Relaxed structures: amorphous Ga59In22Si19 oxide

A learned potential made each cell by melting and quenching, and DFT then relaxed it at 0 K.

A cell of the glass, with its volume free (Ga23In9O62Si7), relaxed in r2SCAN+rVV10:
101
Lattice="10.6556 0 0 0 10.6556 0 0 0 10.6556" pbc="T T T"
O 0.701 9.899 0.094
O 2.951 5.878 0.236
In 5.099 5.485 0.353
Si 9.742 9.61 0.378
O 10.55 1.902 0.505
O 9.704 4.95 0.58
O 6.96 8.58 0.734
O 8.116 2.683 0.879
Si 8.263 4.294 0.984
O 3.817 0.488 1.163
Ga 10.004 6.697 1.2
O 1.923 3.324 1.321
O 3.23 8.195 1.514
O 6.289 0.945 1.634
Si 2.487 6.802 1.618
In 2.2 9.968 1.652
O 4.832 3.926 1.85
O 9.379 9.825 1.898
O 0.919 6.946 2.011
O 5.971 6.229 2.12
Ga 0.461 2.43 2.186
Ga 7.081 7.688 2.316
Ga 7.621 1.798 2.628
Ga 3.169 3.693 2.647
O 7.992 4.524 2.602
O 8.849 7.013 2.55
Ga 4.788 1.053 2.723
O 1.006 0.73 2.781
O 2.889 5.753 2.794
Ga 6.042 4.6 3.145
O 9.386 2.203 3.193
O 3.341 1.93 3.447
O 0.512 3.961 3.38
O 6.35 2.683 3.707
In 9.804 10.652 3.738
O 2.563 9.697 3.844
Ga 9.425 4.087 3.979
O 7.32 8.331 3.995
O 7.763 0.409 4.052
Ga 1.449 5.494 4.068
O 5.196 10.545 4.231
Ga 2.096 0.746 4.395
Ga 9.073 7.391 4.413
O 3.005 4.205 4.56
O 4.771 7.484 4.569
O 10.234 5.837 4.755
Ga 3.974 9.083 4.775
O 10.073 8.879 4.908
O 5.821 4.821 4.993
Si 6.571 0.162 5.111
O 0.415 0.652 5.358
O 8.476 3.811 5.541
Ga 6.639 3.182 5.591
Ga 6.398 7.781 5.591
O 2.042 6.338 5.673
Ga 2.658 3.089 5.949
In 4.125 5.819 5.869
O 7.981 6.812 5.88
O 2.939 1.284 6.027
O 6.484 1.418 6.191
O 6.714 9.598 6.201
O 0.893 3.5 6.401
Ga 10.536 9.719 6.513
O 3.816 9.323 6.606
Ga 8.102 5.241 6.767
In 0.597 5.541 6.917
O 5.435 7.045 7.05
O 9.193 0.255 7.093
In 10.653 1.805 7.214
O 3.894 3.764 7.163
O 6.812 4.106 7.433
Ga 3.16 0.139 7.572
O 0.043 8.344 7.811
O 1.219 10.642 7.796
O 9.44 5.768 7.962
In 7.38 10.654 7.959
Ga 4.269 8.08 8.113
O 3.126 6.594 8.19
O 4.413 1.352 8.479
Si 3.799 2.904 8.565
Ga 9.347 7.468 8.719
O 7.649 8.075 8.711
O 9.762 2.76 8.82
O 2.278 2.582 8.92
O 1.224 5.109 8.966
O 3.22 9.442 9.031
Ga 6.66 3.503 9.125
Ga 1.358 9.188 9.106
O 5.93 9.743 9.228
O 7.075 1.701 9.328
Si 2.199 6.299 9.45
O 4.825 3.675 9.614
O 5.298 7.254 9.774
Si 6.527 8.319 9.877
O 1.322 7.516 9.951
O 8.878 10.487 9.959
Ga 8.98 1.687 10.149
In 0.833 3.422 10.117
In 5.301 0.691 10.411
O 7.148 4.768 10.491
O 9.546 7.984 10.571

A cell of the glass, with its volume free (Ga22In8O61Si8), relaxed in r2SCAN+rVV10:
99
Lattice="10.8403 0 0 0 10.8403 0 0 0 10.8403" pbc="T T T"
O 8.558 8.642 0.214
O 8.798 2.091 0.477
O 3.032 4.982 0.51
O 5.891 9.481 0.472
Ga 5.657 3.516 0.616
O 7.6 4.323 1.122
O 6.366 6.665 1.306
Ga 0.859 10.278 1.327
O 0.589 1.323 1.406
O 0.67 5.752 1.445
O 2.587 7.564 1.433
Si 2.276 5.959 1.543
Si 8.435 3.031 1.754
Ga 8.801 8.486 1.999
Si 7.37 5.735 2.075
Si 5.83 9.619 2.099
O 4.892 3.392 2.238
O 8.846 6.543 2.209
O 10.353 9.435 2.333
O 2.321 9.981 2.338
O 5.528 0.299 2.417
O 9.831 3.588 2.412
Si 3.041 8.584 2.618
O 4.651 8.686 2.687
O 7.45 2.341 2.822
Ga 10.331 5.457 2.767
O 7.195 9.019 2.879
O 2.908 5.597 2.997
Ga 5.523 1.88 3.245
Ga 0.342 2.073 3.16
Ga 3.375 3.906 3.436
O 7.064 5.09 3.475
O 1.403 3.473 3.818
O 9.606 1.247 3.889
O 3.815 2.188 4.025
O 2.723 8.03 4.151
O 1.201 0.747 4.275
In 10.451 10.213 4.287
O 10.49 5.711 4.537
Ga 8.143 2.039 4.621
O 8.97 8.843 4.793
Ga 3.958 6.849 4.909
O 5.816 7.115 4.936
Ga 7.189 8.361 4.911
O 6.296 1.594 4.951
Ga 2.788 1.119 5.057
O 4.083 4.97 5.072
Ga 0.514 4.323 5.274
In 6.451 5.087 5.378
O 7.963 3.589 5.678
O 0.544 8.965 5.656
O 3.482 10.333 5.652
Ga 2.286 8.919 6.02
O 6.643 9.627 6.18
O 10.498 2.943 6.255
O 8.347 6.986 6.323
Ga 9.864 8.149 6.397
O 2.754 2.229 6.549
O 5.418 3.434 6.481
O 7.997 1.291 6.567
Si 6.375 2.053 6.618
Ga 3.484 3.975 6.579
O 3.425 7.583 6.595
O 1.667 4.731 6.676
Ga 4.967 10.196 6.748
Ga 8.921 3.217 7.318
O 5.398 1.009 7.419
Ga 7.828 10.475 7.412
O 6.637 5.564 7.48
O 9.383 9.581 7.604
In 1.074 2.477 7.68
Si 8.134 6.191 7.736
O 9.23 4.988 7.963
O 10.635 7.362 7.98
O 2.139 9.416 8.109
O 7.043 2.844 8.178
O 3.894 4.399 8.322
Ga 5.757 4.192 8.386
In 0.753 5.619 8.419
O 4.839 9.405 8.378
Ga 3.532 8.007 8.476
O 9.423 2.151 8.824
O 1.04 0.933 9.027
O 8.05 7.198 8.996
O 2.343 6.678 9.176
O 7.331 10.831 9.167
O 0.874 3.749 9.338
In 9.785 8.623 9.433
Si 1.865 10.402 9.382
O 4.797 7.126 9.538
Ga 7.756 1.741 9.673
Ga 3.785 5.588 9.823
In 5.21 0.059 9.862
O 5.595 4.726 10.153
O 3.164 10.775 10.244
In 6.578 7.701 10.387
O 0.713 9.664 10.392
In 10.794 2.262 10.461
O 6.067 1.913 10.612

A cell of the glass, with its volume free (Ga23In9O62Si7), relaxed in r2SCAN+rVV10:
101
Lattice="10.8045 0 0 0 10.8045 0 0 0 10.8045" pbc="T T T"
Ga 1.95 3.504 0.026
O 8.502 3.728 -0.001
O 9.293 0.318 0.201
Ga 0.403 0.512 0.24
O 2.79 7.338 0.44
Ga 5.546 5.884 0.668
O 5.367 9.68 1.229
O 4.376 1.668 1.381
O 3.989 5.054 1.354
Ga 10.365 6.105 1.432
O 6.695 6.729 1.729
O 2.164 3.155 1.862
Ga 6.7 8.523 1.92
In 8.156 3.726 2.008
O 10.177 4.293 2.019
Ga 2.908 6.443 2.042
O 0.215 0.558 2.078
Ga 9.156 0.282 2.287
Ga 4.136 3.292 2.288
O 1.173 6.046 2.338
Ga 5.034 0.292 2.43
O 8.176 9.495 2.402
O 8.05 1.792 2.544
O 5.958 3.88 2.493
O 9.477 6.994 2.838
O 3.321 10.496 2.906
Ga 0.971 4.2 2.98
O 3.876 7.53 3.147
In 1.762 1.096 3.314
O 8.02 4.923 3.745
O 6.219 8.443 3.871
O 5.905 0.684 4.025
O 3.57 2.402 3.975
Si 9.086 6.114 4.102
O 9.108 0.244 4.239
Ga 6.223 4.602 4.178
O 2.402 4.96 4.204
Ga 7.608 1.449 4.348
O 0.809 2.725 4.322
Si 4.972 7.483 4.366
Ga 3.294 9.623 4.519
In 8.229 9.152 4.551
O 1.446 10.005 4.606
O 10.374 5.341 4.796
O 5.4 6.024 4.879
O 6.078 3.043 5.168
O 8.443 7.146 5.226
Ga 2.353 3.371 5.266
Ga 4.739 1.637 5.44
Ga 1.315 5.903 5.418
O 4.117 8.283 5.539
O 1.264 7.635 5.683
O 3.856 0.035 5.828
O 8.417 2.189 5.879
Si 0.815 9.16 5.863
O 10.035 9.37 6.007
O 7.568 10.303 6.227
In 10.026 3.768 6.286
O 8.057 4.695 6.383
O 3.396 2.61 6.559
O 1.35 4.442 6.573
In 9.538 0.482 6.73
Ga 6.926 3.191 6.884
Ga 7.891 6.41 6.868
O 5.901 1.352 7.178
O 1.522 9.794 7.21
In 3.774 9.589 7.502
Si 6.727 10.798 7.508
O 10.497 2.146 7.551
O 6.279 6.945 7.565
O 5.416 4.099 7.699
Ga 3.56 3.768 7.954
O 5.885 9.534 8.088
O 8.68 7.248 8.338
O 10.027 5.038 8.38
O 7.871 3.169 8.514
O 3.423 5.574 8.469
O 7.909 0.367 8.606
Ga 5.286 5.76 8.589
O 10.083 9.991 8.816
O 0.526 7.303 8.912
O 2.864 8.273 8.863
Ga 1.006 9.145 8.912
Ga 6.781 8.084 9.041
Si 9.917 6.478 9.137
In 9.983 3.198 9.32
O 3.87 10.665 9.381
O 3.297 3.005 9.637
Ga 2.224 6.522 9.583
Si 8.749 10.263 9.717
Si 7.15 3.419 9.935
O 5.396 7.183 10.01
In 4.645 1.518 10.118
O 6.178 4.742 10.108
O 7.78 9.076 10.214
O 0.621 2.23 10.422
O 1.26 5.096 10.367
O 6.5 2.085 10.493
O 1.461 9.93 10.558
O 9.548 6.521 10.701
In 3.623 9.134 10.761

A cell of the glass, with its volume free (Ga22In8O59Si7), relaxed in r2SCAN+rVV10:
96
Lattice="10.6604 0 0 0 10.6604 0 0 0 10.6604" pbc="T T T"
O 9.699 1.903 0.071
Ga 8.512 0.573 0.238
O 2.655 8.41 0.219
Ga 2.864 0.894 0.342
Si 2.981 3.941 0.733
O 1.344 0.073 0.832
O 4.56 4.36 0.857
O 10.089 4.409 0.991
O 4.614 7.012 1.176
Ga 5.816 1.711 1.376
O 7.052 4.955 1.407
O 4.267 0.628 1.56
O 7.231 0.592 1.647
O 9.491 10.332 1.624
In 6.587 7.214 1.725
Ga 3.021 7.721 1.872
O 8.403 8.042 1.886
In 10.339 7.211 1.978
Si 0.368 10.475 2.073
O 2.35 3.691 2.192
Ga 8.743 4.419 2.187
O 1.677 6.575 2.431
Ga 5.421 4.707 2.521
O 6.076 9.033 2.715
Ga 7.913 9.742 2.675
O 0.64 9.033 2.837
O 5.53 2.875 2.875
Ga 4.604 10.071 2.983
O 0.538 1.013 3.144
O 8.445 2.894 3.093
Ga 2.317 5.103 3.316
O 9.375 5.766 3.302
O 3.213 8.888 3.342
O 4.108 5.54 3.603
O 6.499 6.062 3.676
O 4.915 0.419 4.475
O 8.253 9.861 4.468
Ga 5.379 2.186 4.576
Ga 1.699 9.056 4.6
Si 8.423 2.643 4.675
Ga 8.135 5.81 4.703
Si 0.414 1.084 4.752
Ga 5.09 6.618 4.917
O 1.648 4.702 5.008
O 7.106 1.776 5.117
O 1.878 1.613 5.23
O 9.828 2.002 5.2
O 0.681 7.634 5.273
O 0.335 10.229 5.34
O 8.203 4.073 5.459
O 4.308 3.275 5.649
O 8.109 7.26 5.74
In 6.567 10.284 5.691
Ga 2.407 3.233 5.805
O 3.344 6.874 5.816
O 5.516 8.354 5.807
In 9.511 8.774 5.958
Ga 1.601 6.29 6.088
O 2.845 9.713 6.159
O 5.878 5.708 6.346
Ga 3.93 8.362 6.737
Ga 4.975 4.326 7.105
O 7.999 9.856 7.172
In 3.244 0.764 7.306
O 5.339 0.761 7.259
O 2.366 2.67 7.576
Ga 8.173 3.656 7.58
O 8.695 5.377 7.604
In 7.181 6.808 7.643
O 1.256 5.605 7.707
O 8.271 1.895 7.813
O 9.781 7.841 7.901
O 6.281 3.501 8.037
O 3.73 4.902 8.268
Ga 6.526 1.646 8.487
O 3.806 8.108 8.589
Ga 2.047 4.147 8.75
O 1.397 9.274 8.682
Si 7.759 9.643 8.764
In 10.206 5.935 8.853
O 6.966 8.283 9.019
O 0.217 3.852 9.231
Ga 10.502 8.695 9.372
O 3.393 10.648 9.418
O 6.155 5.861 9.478
Si 2.786 9.103 9.452
O 6.991 0.187 9.583
O 9.15 9.878 9.647
O 8.388 4.015 9.749
In 4.17 6.295 9.845
Ga 6.594 4.26 10.244
O 6.108 2.467 10.396
Si 9.788 3.438 10.371
O 2.381 5.149 10.442
O 2.775 2.628 10.451
O 10.489 7.227 10.517

A cell of the glass, with its volume free (Ga22In8O59Si7), relaxed in r2SCAN+rVV10:
96
Lattice="10.6477 0 0 0 10.6477 0 0 0 10.6477" pbc="T T T"
O 6.899 8.99 0.037
O 9.388 0.093 0.092
O 1.915 7.043 0.233
O 6.215 1.145 0.385
O 2.022 4.428 0.419
O 3.275 0.537 0.567
O 7.748 5.49 0.737
O 10.607 5.793 0.819
Ga 9.278 4.473 0.935
Ga 3.886 4.064 1.117
O 4.115 8.17 1.114
Ga 9.959 9.392 1.26
Ga 5.888 8.532 1.443
O 0.872 2.019 1.48
Si 1.559 5.813 1.555
O 3.314 5.677 1.924
Ga 2.003 0.696 1.965
In 4.911 0.856 2.016
O 0.936 9.807 2.032
O 5.687 4.335 2.06
Si 6.898 5.43 2.109
O 3.725 2.67 2.298
O 9.211 3.313 2.321
O 6.11 6.875 2.296
O 8.784 8.766 2.499
O 6.053 9.845 2.69
O 1.102 4.702 2.833
O 1.356 7.064 2.806
Ga 0.217 3.057 2.975
Ga 4.427 6.49 3.102
O 3.238 0.084 3.203
O 7.796 5.27 3.419
In 2.272 8.883 3.445
Ga 7.626 9.527 3.621
Ga 4.733 3.493 3.656
O 5.817 1.963 3.763
O 1.182 1.935 4.069
O 4.111 7.966 4.085
Ga 0.579 6.001 4.189
O 4.798 5.232 4.434
O 8.029 0.493 4.547
Si 7.003 1.736 4.841
O 9.974 4.59 4.818
Si 8.318 4.652 4.83
O 7.767 3.116 5.046
O 3.405 3.31 5.016
O 6.938 8.731 5.233
Si 2.15 2.33 5.283
O 10.222 7.181 5.269
O 1.628 8.871 5.464
O 1.792 5.685 5.615
Ga 5.229 8.122 5.588
Ga 3.54 5.173 5.869
O 7.705 5.597 5.96
Si 0.182 8.393 6.117
O 2.775 1.092 6.189
O 6.272 1.141 6.226
O 9.834 9.628 6.41
O 1.231 2.964 6.485
O 4.46 9.498 6.573
In 7.821 10.1 6.583
Ga 4.522 0.66 6.703
O 4.278 6.88 6.685
In 0.286 4.827 6.875
In 2.779 8.424 7.281
O 9.185 3.895 7.468
O 3.894 4.498 7.562
Ga 1.425 1.535 7.734
O 0.718 8.03 7.684
Ga 7.902 5.3 7.759
O 10.28 1.208 8.08
O 6.674 6.872 8.162
Ga 5.21 5.747 8.271
O 4.545 0.959 8.519
O 6.483 4.314 8.51
O 8.142 9.626 8.542
O 1.822 10.477 8.45
O 1.294 5.442 8.618
Ga 9.142 2.523 8.653
O 9.253 6.248 8.777
In 10.336 9.866 8.785
O 7.616 1.561 8.871
O 1.955 2.647 9.115
Ga 2.82 4.41 9.116
O 3.454 8.704 9.314
In 5.824 2.493 9.369
In 7.984 7.701 9.522
Ga 3.343 10.611 9.535
O 4.079 6.216 9.717
Ga 0.248 6.591 9.719
O 4.293 3.622 10.081
Ga 7.596 0.138 10.206
O 9.847 3.386 10.158
O 10.116 8.289 10.269
Si 3.426 7.514 10.449
Ga 0.936 2.947 10.595

A cell of the glass, with its volume free (Ga22In8O59Si7), relaxed in r2SCAN+rVV10:
96
Lattice="10.5543 0 0 0 10.5543 0 0 0 10.5543" pbc="T T T"
In 7.839 0.15 0.2
O 1.532 1.681 0.153
O 9.181 6.015 0.255
Ga 10.501 2.611 0.387
Ga 4.482 9.031 0.429
Si 7.591 6.039 0.641
O 6.186 9.667 0.621
O 1.503 6.982 0.732
O 2.942 10.079 0.814
Ga 2.794 4.397 0.92
O 3.795 2.871 1.211
In 5.834 3.117 1.301
O 7.031 4.672 1.299
O 0.987 4.232 1.367
Ga 0.047 5.96 1.409
O 4.994 7.92 1.787
In 1.206 8.842 1.75
O 7.598 7.101 1.939
O 8.457 9.999 2.004
In 2.555 1.348 2.057
O 9.911 2.308 2.162
O 3.527 5.345 2.378
Ga 6.901 8.835 2.353
O 6.068 1.658 2.673
O 1.036 0.068 2.788
Ga 3.904 7.083 2.896
O 0.043 7.474 2.934
O 9.746 5.147 2.96
Ga 0.23 3.64 3.15
In 9.608 0.527 3.337
Ga 8.683 6.596 3.427
O 2.616 8.307 3.418
O 3.793 0.479 3.566
O 2.064 2.988 3.578
Si 5.423 0.648 3.715
O 6.101 9.764 3.764
O 8.167 8.286 4.01
Ga 3.205 4.471 4.055
O 5.244 4.17 4.226
O 4.961 6.78 4.44
Ga 1.125 7.299 4.524
O 7.52 5.679 4.553
O 1.991 5.701 4.677
Ga 2.87 9.791 4.73
Si 5.98 5.533 4.795
O 8.231 1.252 4.873
O 10.481 2.986 4.909
O 10.046 9.888 5.077
O 5.592 1.201 5.324
Si 8.932 8.736 5.339
Ga 1.728 2.479 5.499
O 1.859 0.672 5.561
Ga 8.824 2.778 5.663
O 9.866 7.385 5.685
Ga 5.355 2.99 5.822
O 3.441 3.432 5.75
O 1.714 8.566 5.771
Ga 7.138 0.316 6.076
O 4.144 9.402 6.083
O 7.213 3.545 6.155
O 7.822 9.235 6.418
O 5.623 5.507 6.467
In 4.425 7.355 6.467
Ga 0.871 10.026 6.607
O 10.348 4.925 7.096
O 9.495 2.485 7.413
O 1.531 2.997 7.395
Ga 7.168 4.983 7.439
O 2.958 6.27 7.447
Ga 9.798 6.591 7.35
O 7.98 6.646 7.585
O 6.968 1.171 7.819
O 4.981 2.903 7.804
In 3.251 4.227 7.791
O 10.093 10.049 7.843
Si 0.091 3.579 7.919
O 5.622 8.442 7.863
Ga 4.001 9.609 7.979
O 2.176 10.201 8.113
O 0.16 7.575 8.624
Si 5.61 1.65 8.688
Ga 8.186 2.471 8.804
Ga 7.083 7.848 8.756
O 4.553 0.502 8.947
O 7.522 4.122 8.94
Si 10.041 9.035 9.08
In 2.208 6.891 9.323
O 10.528 3.758 9.485
O 3.611 8.4 9.473
O 8.454 8.946 9.499
O 2.981 4.933 9.747
Ga 1.89 0.1 9.856
O 6.634 6.657 10.049
O 9.112 1.569 10.092
O 6.37 1.981 10.101
O 0.374 9.558 10.352
